Relaxed crystal structures

CaAgVO4 (Cmcm), relaxed in r2SCAN:
{"group": "Cmcm", "cell": {"a": 5.907, "b": 9.337, "c": 7.071}, "sites": [["Ag", "4c", 0, 0.3093, 0.25], ["Ca", "4a", 0, 0, 0], ["V", "4c", 0, 0.646, 0.25], ["O", "8f", 0, 0.2475, 0.5559], ["O", "8g", 0.2409, 0.5384, 0.25]]}

CaLa2O3Te (C2/m), relaxed in r2SCAN:
{"group": "C2/m", "cell": {"a": 13.619, "b": 4.086, "c": 11.97, "beta": 116.86}, "sites": [["La", "4i", 0.1215, 0, 0.9323], ["Ca", "4i", 0.3419, 0, 0.2917], ["La", "4i", 0.1224, 0, 0.4129], ["Te", "4i", 0.6189, 0, 0.1835], ["O", "4i", 0.0666, 0, 0.6992], ["O", "4i", 0.3069, 0, 0.0889], ["O", "4i", 0.3297, 0, 0.478]]}

CaY2O3Te (P42/mnm), relaxed in r2SCAN:
{"group": "P4_2/mnm", "cell": {"a": 11.761, "c": 3.861}, "sites": [["Ca", "4f", 0.1194, 0.1194, 0], ["Te", "4f", 0.3765, 0.3765, 0], ["Y", "8i", 0.3501, 0.8704, 0], ["O", "4g", 0.3112, 0.6888, 0], ["O", "8i", 0.3455, 0.0612, 0]]}

CaAuAsO4 (Cmcm), relaxed in r2SCAN:
{"group": "Cmcm", "cell": {"a": 5.995, "b": 9.738, "c": 6.742}, "sites": [["Au", "4c", 0, 0.2887, 0.25], ["Ca", "4a", 0, 0, 0], ["As", "4c", 0, 0.6424, 0.25], ["O", "8f", 0, 0.2471, 0.5542], ["O", "8g", 0.2283, 0.5397, 0.25]]}

CaHgGeO4 (Cmcm), relaxed in r2SCAN:
{"group": "Cmcm", "cell": {"a": 6.022, "b": 9.568, "c": 6.775}, "sites": [["Hg", "4c", 0, 0.3052, 0.25], ["Ca", "4a", 0, 0, 0], ["Ge", "4c", 0, 0.6378, 0.25], ["O", "8f", 0, 0.2449, 0.5487], ["O", "8g", 0.235, 0.5295, 0.25]]}

SrCaTiO4 (I4mm), relaxed in r2SCAN:
{"group": "I4mm", "cell": {"a": 3.854, "c": 12.251}, "sites": [["Ti", "2a", 0, 0, 0], ["Ca", "2a", 0, 0, 0.3575], ["Sr", "2a", 0, 0, 0.649], ["O", "4b", 0, 0.5, 0.9994], ["O", "2a", 0, 0, 0.1671], ["O", "2a", 0, 0, 0.843]]}

CaLa2O3Te (C2/m), relaxed in r2SCAN:
{"group": "C2/m", "cell": {"a": 13.271, "b": 4.148, "c": 12.234, "beta": 121.13}, "sites": [["La", "4i", 0.1149, 0, 0.9362], ["La", "4i", 0.3873, 0, 0.3205], ["Ca", "4i", 0.1471, 0, 0.4084], ["Te", "4i", 0.6378, 0, 0.1909], ["O", "4i", 0.049, 0, 0.7108], ["O", "4i", 0.3168, 0, 0.0935], ["O", "4i", 0.3644, 0, 0.5021]]}

CaAc2O3Te (C2/m), relaxed in r2SCAN:
{"group": "C2/m", "cell": {"a": 13.549, "b": 4.259, "c": 12.65, "beta": 121.76}, "sites": [["Ac", "4i", 0.1108, 0, 0.9364], ["Ac", "4i", 0.3905, 0, 0.3218], ["Ca", "4i", 0.1504, 0, 0.4097], ["Te", "4i", 0.6417, 0, 0.195], ["O", "4i", 0.0431, 0, 0.7107], ["O", "4i", 0.3184, 0, 0.0946], ["O", "4i", 0.3629, 0, 0.5058]]}
